Relaxed structures: Im-3m Na(100) on P-62m Pd2Si(11-21)

9 cells of Na(100) on 3 of Pd2Si(11-21), with [02-1] along [11-2-6]; the film is strained by +3.8% and −2.2% in the plane and −0.8% along its normal. The learned potential PET-MAD placed the film on the substrate, for up to three pairs of terminations. DFT then relaxed up to 6 Å on each side of the interface, with the rest of the substrate held and the rest of the film rigid, and the same atoms of each slab alone.

The interface (Na54Pd90Si45), relaxed in r2SCAN+rVV10:
189
Lattice="-6.1629 7.252 0 -9.7188 -14.504 0 0 0 35.84" pbc="T T F"
Si -15.286 -7.95 6.699
Si -7.938 -7.95 6.699
Pd -12.588 -2.48 6.679
Pd -5.24 -2.48 6.679
Si -6.752 -0.698 6.699
Pd -4.055 4.772 6.679
Pd -9.228 -12.831 7.118
Pd -10.257 -7.453 7.117
Pd -8.043 -5.579 7.118
Pd -9.072 -0.201 7.117
Pd -1.724 -0.201 7.117
Pd -6.857 1.673 7.118
Pd -11.999 -11.807 7.176
Pd -10.814 -4.555 7.176
Pd -3.466 -4.555 7.176
Si -11.599 -9.365 7.615
Si -13.288 -4.566 7.611
Si -5.94 -4.566 7.611
Si -10.414 -2.113 7.615
Si -3.066 -2.113 7.615
Si -4.755 2.686 7.611
Pd -9.035 -10.003 7.681
Pd -13.081 -7.203 7.681
Pd -5.733 -7.203 7.681
Pd -7.85 -2.751 7.681
Pd -4.548 0.049 7.681
Pd -6.665 4.501 7.681
Si -10.908 -13.092 8.873
Si -9.723 -5.84 8.873
Si -8.537 1.412 8.873
Pd -15.507 -7.689 9.095
Pd -8.159 -7.689 9.095
Pd -6.973 -0.437 9.095
Pd -10.995 -10.706 9.542
Pd -12.068 -5.38 9.54
Pd -4.72 -5.38 9.54
Pd -9.809 -3.454 9.542
Pd -2.461 -3.454 9.542
Pd -12.519 -2.568 9.463
Pd -5.171 -2.568 9.463
Pd -3.535 1.872 9.54
Pd -3.986 4.684 9.463
Pd -8.661 -12.29 9.858
Pd -10.885 -7.938 9.856
Pd -7.476 -5.038 9.858
Pd -9.7 -0.686 9.856
Pd -2.351 -0.686 9.856
Pd -6.29 2.214 9.858
Si -8.904 -9.701 10.164
Si -13.399 -7.28 10.163
Si -6.051 -7.28 10.163
Si -7.718 -2.45 10.164
Si -4.866 -0.028 10.163
Si -6.533 4.802 10.164
Pd -9.785 -5.78 11.349
Si -11.38 -3.902 11.32
Si -4.032 -3.901 11.32
Pd -8.6 1.472 11.349
Pd -1.251 1.472 11.349
Si -2.847 3.35 11.32
Pd -7.993 -7.888 11.821
Pd -6.808 -0.636 11.821
Pd -5.623 6.616 11.821
Pd -7.551 -10.698 11.873
Pd -12.639 -8.777 11.873
Pd -6.366 -3.446 11.873
Pd -11.454 -1.525 11.873
Pd -4.106 -1.525 11.873
Pd -5.181 3.806 11.873
Pd -10.341 -10.429 12.323
Pd -12.473 -5.985 12.336
Pd -5.133 -5.988 12.334
Pd -9.159 -3.191 12.314
Pd -3.932 1.262 12.332
Pd -7.967 4.076 12.318
Si -8.877 -12.643 12.431
Si -10.533 -7.776 12.436
Si -9.341 -0.535 12.418
Si -1.998 -0.527 12.436
Si -6.5 1.859 12.418
Si -7.694 -5.386 12.452
Si -14.257 -9.132 13.659
Si -6.91 -9.124 13.651
Si -5.707 -1.898 13.687
Pd -4.148 -3.758 13.802
Pd -11.519 -3.738 13.811
Pd -2.986 3.499 13.806
Pd -9.237 -8.675 14.236
Pd -9.755 -5.907 14.205
Pd -8.043 -1.478 14.207
Pd -8.597 1.284 14.193
Pd -1.253 1.313 14.226
Pd -6.866 5.815 14.239
Pd -14.396 -6.782 14.303
Pd -7.04 -6.788 14.325
Pd -5.843 0.463 14.28
Pd -8.135 -11.253 14.459
Pd -6.895 -4.019 14.498
Pd -10.829 -1.032 14.546
Pd -5.763 3.246 14.451
Pd -12.032 -8.304 14.555
Pd -3.497 -1.061 14.578
Si -10.559 -10.687 14.859
Si -12.219 -5.777 14.919
Si -4.87 -5.776 14.944
Si -9.358 -3.451 14.865
Si -3.667 1.451 14.95
Si -8.18 3.811 14.869
Pd -7.014 -9.242 16.083
Si -7.459 -0.076 16.124
Pd -4.655 5.252 16.105
Pd -5.864 -2.016 16.179
Si -0.088 -0.068 16.245
Si -8.617 -7.306 16.267
Pd -9.7 -12.17 16.586
Pd -8.519 -4.911 16.598
Pd -7.327 2.298 16.552
Pd -12.383 -11.129 16.666
Pd -10.878 -6.702 16.686
Pd -3.837 -3.878 16.684
Pd -11.169 -3.832 16.675
Pd -9.691 0.56 16.727
Si -5.042 2.917 16.744
Pd -9.911 -9.332 16.844
Si -13.578 -4.296 16.768
Si -6.211 -4.334 16.839
Pd -8.731 -2.085 16.848
Pd -2.336 0.548 16.775
Pd -7.548 5.161 16.86
Si -12.193 -8.694 17.031
Pd -13.675 -6.7 17.023
Si -11.001 -1.412 17.012
Si -3.666 -1.44 17.032
Pd -5.186 0.529 17.009
Pd -6.368 -6.704 17.079
Na -7.315 -9.068 18.881
Na -4.906 5.055 18.937
Na -7.479 -0.002 18.967
Na -8.209 3.251 19.029
Na -10.845 -10.886 19.127
Na -11.982 -5.239 19.055
Na -9.326 -13.501 19.154
Na -5.501 -2.527 19.235
Na -3.824 1.668 19.181
Na -8.014 -5.447 19.327
Na -10.346 -7.821 19.436
Na -4.661 -6.152 19.403
Na -9.845 -2.612 19.554
Na -2.137 -0.925 19.644
Na -7.817 -11.025 21.614
Na -13.244 -7.342 21.558
Na -6.424 1.968 21.599
Na -3.292 3.621 21.928
Na -6.541 -7.814 22.485
Na -10.777 -4.917 22.483
Na -3.48 -3.734 22.549
Na -6.263 5.207 22.451
Na -7.244 -3.961 22.595
Na -8.745 -0.398 22.624
Na -4.037 -0.092 22.634
Na -10.297 -13.052 22.704
Na -10.348 -8.897 22.853
Na -8.19 -10.63 25.028
Na -13.378 -7.407 25.028
Na -9.164 -6.602 25.028
Na -4.95 -5.796 25.028
Na -10.139 -2.573 25.028
Na -5.925 -1.767 25.028
Na -1.71 -0.961 25.028
Na -6.899 2.262 25.028
Na -2.685 3.068 25.028
Na -9.808 -13.044 27.067
Na -10.783 -9.015 27.067
Na -6.569 -8.21 27.067
Na -11.757 -4.987 27.067
Na -7.543 -4.181 27.067
Na -3.329 -3.375 27.067
Na -8.518 -0.152 27.067
Na -4.304 0.654 27.067
Na -5.278 4.683 27.067
Na -8.186 -10.627 29.197
Na -13.375 -7.404 29.197
Na -9.161 -6.598 29.197
Na -4.947 -5.792 29.197
Na -10.135 -2.569 29.197
Na -5.921 -1.763 29.197
Na -1.707 -0.958 29.197
Na -6.896 2.266 29.197
Na -2.682 3.071 29.197

The strained slab of Im-3m Na(100) alone (Na54), relaxed in r2SCAN+rVV10:
54
Lattice="-6.1629 7.252 0 -9.7188 -14.504 0 0 0 24" pbc="T T F"
Na -9.843 -12.995 6.806
Na -10.818 -8.973 6.819
Na -6.615 -8.173 6.805
Na -11.787 -4.947 6.8
Na -7.573 -4.143 6.793
Na -3.366 -3.329 6.824
Na -8.559 -0.11 6.812
Na -4.332 0.688 6.819
Na -5.316 4.727 6.817
Na -8.221 -10.589 8.936
Na -13.416 -7.354 8.944
Na -9.195 -6.552 8.934
Na -4.991 -5.753 8.932
Na -10.166 -2.531 8.928
Na -5.972 -1.723 8.943
Na -1.741 -0.909 8.942
Na -6.935 2.305 8.935
Na -2.721 3.12 8.944
Na -9.846 -12.994 10.983
Na -10.818 -8.971 10.976
Na -6.603 -8.175 10.975
Na -11.788 -4.941 10.981
Na -7.58 -4.147 10.985
Na -3.37 -3.342 10.973
Na -8.562 -0.11 10.976
Na -4.341 0.691 10.975
Na -5.314 4.721 10.977
Na -8.223 -10.588 13.038
Na -13.411 -7.365 13.038
Na -9.197 -6.559 13.038
Na -4.983 -5.753 13.038
Na -10.171 -2.53 13.038
Na -5.957 -1.725 13.038
Na -1.743 -0.919 13.038
Na -6.932 2.304 13.038
Na -2.718 3.11 13.038
Na -9.841 -13.002 15.077
Na -10.816 -8.973 15.077
Na -6.602 -8.167 15.077
Na -11.79 -4.944 15.077
Na -7.576 -4.138 15.077
Na -3.362 -3.333 15.077
Na -8.55 -0.109 15.077
Na -4.337 0.696 15.077
Na -5.311 4.725 15.077
Na -8.219 -10.585 17.207
Na -13.408 -7.361 17.207
Na -9.194 -6.556 17.207
Na -4.98 -5.75 17.207
Na -10.168 -2.527 17.207
Na -5.954 -1.721 17.207
Na -1.74 -0.915 17.207
Na -6.928 2.308 17.207
Na -2.715 3.114 17.207
